Relaxed crystal structures

HfW15B16 (C2), relaxed in r2SCAN:
{"group": "C2", "cell": {"a": 11.368, "b": 8.497, "c": 6.963, "beta": 95.87}, "sites": [["Hf", "2a", 0, 0, 0], ["W", "2b", 0, 0.5042, 0.5], ["W", "4c", 0.0637, 0.2936, 0.8128], ["W", "4c", 0.0636, 0.7923, 0.3136], ["W", "4c", 0.1248, 0.5026, 0.1268], ["W", "4c", 0.126, 0.0051, 0.6216], ["W", "4c", 0.1884, 0.2957, 0.4402], ["W", "4c", 0.1876, 0.7924, 0.9388], ["W", "4c", 0.2498, 0.0064, 0.2527], ["B", "2a", 0, 0.7055, 0], ["B", "2b", 0, 0.2118, 0.5], ["B", "4c", 0.0632, 0.091, 0.3153], ["B", "4c", 0.0627, 0.587, 0.8121], ["B", "4c", 0.1244, 0.711, 0.6258], ["B", "4c", 0.1263, 0.2117, 0.1271], ["B", "4c", 0.1874, 0.5881, 0.4374], ["B", "4c", 0.1896, 0.0881, 0.9373], ["B", "4c", 0.2495, 0.71, 0.2496]]}

W15InB16 (C2), relaxed in r2SCAN:
{"group": "C2", "cell": {"a": 11.402, "b": 8.502, "c": 6.959, "beta": 95.52}, "sites": [["W", "2a", 0, 0, 0], ["W", "4c", 0.0645, 0.2867, 0.8147], ["W", "4c", 0.0637, 0.7874, 0.3148], ["W", "4c", 0.1254, 0.9974, 0.6286], ["W", "4c", 0.1271, 0.5024, 0.1209], ["W", "4c", 0.188, 0.2877, 0.4394], ["W", "4c", 0.1887, 0.7928, 0.9429], ["W", "4c", 0.2488, 0.0047, 0.2433], ["In", "2b", 0, 0.4848, 0.5], ["B", "2a", 0, 0.7076, 0], ["B", "2b", 0, 0.1921, 0.5], ["B", "4c", 0.0625, 0.0831, 0.3119], ["B", "4c", 0.0648, 0.589, 0.818], ["B", "4c", 0.1237, 0.2092, 0.1253], ["B", "4c", 0.1284, 0.7092, 0.6291], ["B", "4c", 0.1865, 0.0856, 0.9362], ["B", "4c", 0.192, 0.5847, 0.4387], ["B", "4c", 0.2496, 0.207, 0.7492]]}

W15IrB16 (C2), relaxed in r2SCAN:
{"group": "C2", "cell": {"a": 11.323, "b": 8.467, "c": 6.949, "beta": 96.05}, "sites": [["W", "2a", 0, 0, 0], ["W", "4c", 0.0626, 0.2886, 0.8072], ["W", "4c", 0.064, 0.7919, 0.3061], ["W", "4c", 0.1262, 0.4985, 0.126], ["W", "4c", 0.1256, 0.9967, 0.626], ["W", "4c", 0.1852, 0.2882, 0.4415], ["W", "4c", 0.1865, 0.7874, 0.9391], ["W", "4c", 0.2468, 0.001, 0.2455], ["Ir", "2b", 0, 0.5206, 0.5], ["B", "2a", 0, 0.7011, 0], ["B", "2b", 0, 0.1975, 0.5], ["B", "4c", 0.062, 0.0829, 0.3131], ["B", "4c", 0.0621, 0.5817, 0.8138], ["B", "4c", 0.1241, 0.2087, 0.1219], ["B", "4c", 0.1278, 0.711, 0.6245], ["B", "4c", 0.1865, 0.0841, 0.9352], ["B", "4c", 0.1886, 0.5834, 0.4378], ["B", "4c", 0.25, 0.2048, 0.7498]]}

W15RhB16 (C2), relaxed in r2SCAN:
{"group": "C2", "cell": {"a": 11.335, "b": 8.445, "c": 6.945, "beta": 95.9}, "sites": [["W", "2a", 0, 0, 0], ["W", "4c", 0.0627, 0.2896, 0.8093], ["W", "4c", 0.0631, 0.7912, 0.3091], ["W", "4c", 0.1254, 0.9982, 0.6259], ["W", "4c", 0.1264, 0.5001, 0.1258], ["W", "4c", 0.1863, 0.2893, 0.4403], ["W", "4c", 0.1868, 0.7885, 0.9386], ["W", "4c", 0.2467, 0.0017, 0.2447], ["Rh", "2b", 0, 0.5161, 0.5], ["B", "2a", 0, 0.7028, 0], ["B", "2b", 0, 0.2019, 0.5], ["B", "4c", 0.0619, 0.0844, 0.3132], ["B", "4c", 0.062, 0.5819, 0.8124], ["B", "4c", 0.124, 0.2093, 0.1223], ["B", "4c", 0.1269, 0.7083, 0.6245], ["B", "4c", 0.1864, 0.0851, 0.9351], ["B", "4c", 0.1878, 0.583, 0.4385], ["B", "4c", 0.2498, 0.7065, 0.2507]]}

W15CoB16 (C2), relaxed in r2SCAN:
{"group": "C2", "cell": {"a": 11.302, "b": 8.413, "c": 6.922, "beta": 95.92}, "sites": [["W", "2a", 0, 0, 0], ["W", "4c", 0.0624, 0.2912, 0.8059], ["W", "4c", 0.0624, 0.7888, 0.3109], ["W", "4c", 0.1262, 0.4996, 0.1248], ["W", "4c", 0.1255, 0.9978, 0.6253], ["W", "4c", 0.1854, 0.2903, 0.4402], ["W", "4c", 0.1861, 0.788, 0.9373], ["W", "4c", 0.2474, 0.0012, 0.2449], ["Co", "2b", 0, 0.5246, 0.5], ["B", "2a", 0, 0.7018, 0], ["B", "2b", 0, 0.2051, 0.5], ["B", "4c", 0.0603, 0.5785, 0.8051], ["B", "4c", 0.0619, 0.0841, 0.3132], ["B", "4c", 0.1238, 0.2097, 0.1216], ["B", "4c", 0.1246, 0.7017, 0.6219], ["B", "4c", 0.184, 0.5792, 0.4392], ["B", "4c", 0.1864, 0.0855, 0.9344], ["B", "4c", 0.2494, 0.7061, 0.2516]]}

W15MoB16 (C2), relaxed in r2SCAN:
{"group": "C2", "cell": {"a": 11.322, "b": 8.459, "c": 6.95, "beta": 96.09}, "sites": [["W", "2a", 0, 0, 0], ["W", "4c", 0.0624, 0.2894, 0.8132], ["W", "4c", 0.0624, 0.7897, 0.3127], ["W", "4c", 0.1251, 0.0003, 0.625], ["W", "4c", 0.1248, 0.5002, 0.1258], ["W", "4c", 0.1877, 0.2894, 0.437], ["W", "4c", 0.1875, 0.7894, 0.9375], ["W", "4c", 0.2499, 0.4999, 0.7496], ["Mo", "2b", 0, 0.501, 0.5], ["B", "2a", 0, 0.7061, 0], ["B", "2b", 0, 0.2061, 0.5], ["B", "4c", 0.0625, 0.0837, 0.3126], ["B", "4c", 0.0625, 0.5837, 0.8127], ["B", "4c", 0.1251, 0.2059, 0.1249], ["B", "4c", 0.125, 0.7061, 0.6249], ["B", "4c", 0.1875, 0.0834, 0.9376], ["B", "4c", 0.1875, 0.5841, 0.4375], ["B", "4c", 0.2499, 0.2064, 0.7498]]}

TaW15B16 (C2), relaxed in r2SCAN:
{"group": "C2", "cell": {"a": 11.347, "b": 8.472, "c": 6.958, "beta": 95.98}, "sites": [["Ta", "2a", 0, 0, 0], ["W", "2b", 0, 0.5027, 0.5], ["W", "4c", 0.063, 0.2914, 0.8124], ["W", "4c", 0.063, 0.7914, 0.312], ["W", "4c", 0.1249, 0.5015, 0.1258], ["W", "4c", 0.1257, 0.0028, 0.6228], ["W", "4c", 0.1872, 0.7914, 0.9386], ["W", "4c", 0.1879, 0.2929, 0.4388], ["W", "4c", 0.25, 0.0037, 0.2515], ["B", "2a", 0, 0.706, 0], ["B", "2b", 0, 0.2092, 0.5], ["B", "4c", 0.0628, 0.0872, 0.3135], ["B", "4c", 0.0626, 0.5852, 0.8122], ["B", "4c", 0.1246, 0.7091, 0.6255], ["B", "4c", 0.1256, 0.209, 0.126], ["B", "4c", 0.1874, 0.5862, 0.4374], ["B", "4c", 0.1884, 0.0857, 0.9373], ["B", "4c", 0.2498, 0.7081, 0.2498]]}

W15FeB16 (C2), relaxed in r2SCAN:
{"group": "C2", "cell": {"a": 11.308, "b": 8.421, "c": 6.93, "beta": 95.96}, "sites": [["W", "2a", 0, 0, 0], ["W", "4c", 0.0621, 0.7867, 0.3136], ["W", "4c", 0.0627, 0.2902, 0.8083], ["W", "4c", 0.1252, 0.998, 0.6256], ["W", "4c", 0.1259, 0.4998, 0.1231], ["W", "4c", 0.1867, 0.289, 0.4391], ["W", "4c", 0.1866, 0.7886, 0.9375], ["W", "4c", 0.2491, 0.0003, 0.2462], ["Fe", "2b", 0, 0.5007, 0.5], ["B", "2a", 0, 0.7037, 0], ["B", "2b", 0, 0.2059, 0.5], ["B", "4c", 0.0609, 0.5793, 0.8073], ["B", "4c", 0.0622, 0.0836, 0.3131], ["B", "4c", 0.1241, 0.2081, 0.1233], ["B", "4c", 0.1244, 0.7002, 0.6228], ["B", "4c", 0.1852, 0.5789, 0.4387], ["B", "4c", 0.1866, 0.0849, 0.9357], ["B", "4c", 0.2494, 0.7056, 0.2513]]}

W15MnB16 (C2), relaxed in r2SCAN:
{"group": "C2", "cell": {"a": 11.321, "b": 8.419, "c": 6.935, "beta": 95.91}, "sites": [["W", "2a", 0, 0, 0], ["W", "4c", 0.0622, 0.7874, 0.3137], ["W", "4c", 0.0627, 0.2908, 0.8088], ["W", "4c", 0.125, 0.9986, 0.6256], ["W", "4c", 0.1264, 0.5003, 0.1225], ["W", "4c", 0.1864, 0.2899, 0.4391], ["W", "4c", 0.1867, 0.7895, 0.9377], ["W", "4c", 0.2485, 0.0012, 0.2462], ["Mn", "2b", 0, 0.5015, 0.5], ["B", "2a", 0, 0.7039, 0], ["B", "2b", 0, 0.207, 0.5], ["B", "4c", 0.0612, 0.5798, 0.8078], ["B", "4c", 0.0621, 0.0841, 0.313], ["B", "4c", 0.124, 0.2087, 0.1237], ["B", "4c", 0.1248, 0.701, 0.6231], ["B", "4c", 0.1854, 0.5798, 0.4391], ["B", "4c", 0.1866, 0.0854, 0.9357], ["B", "4c", 0.2496, 0.7064, 0.2513]]}
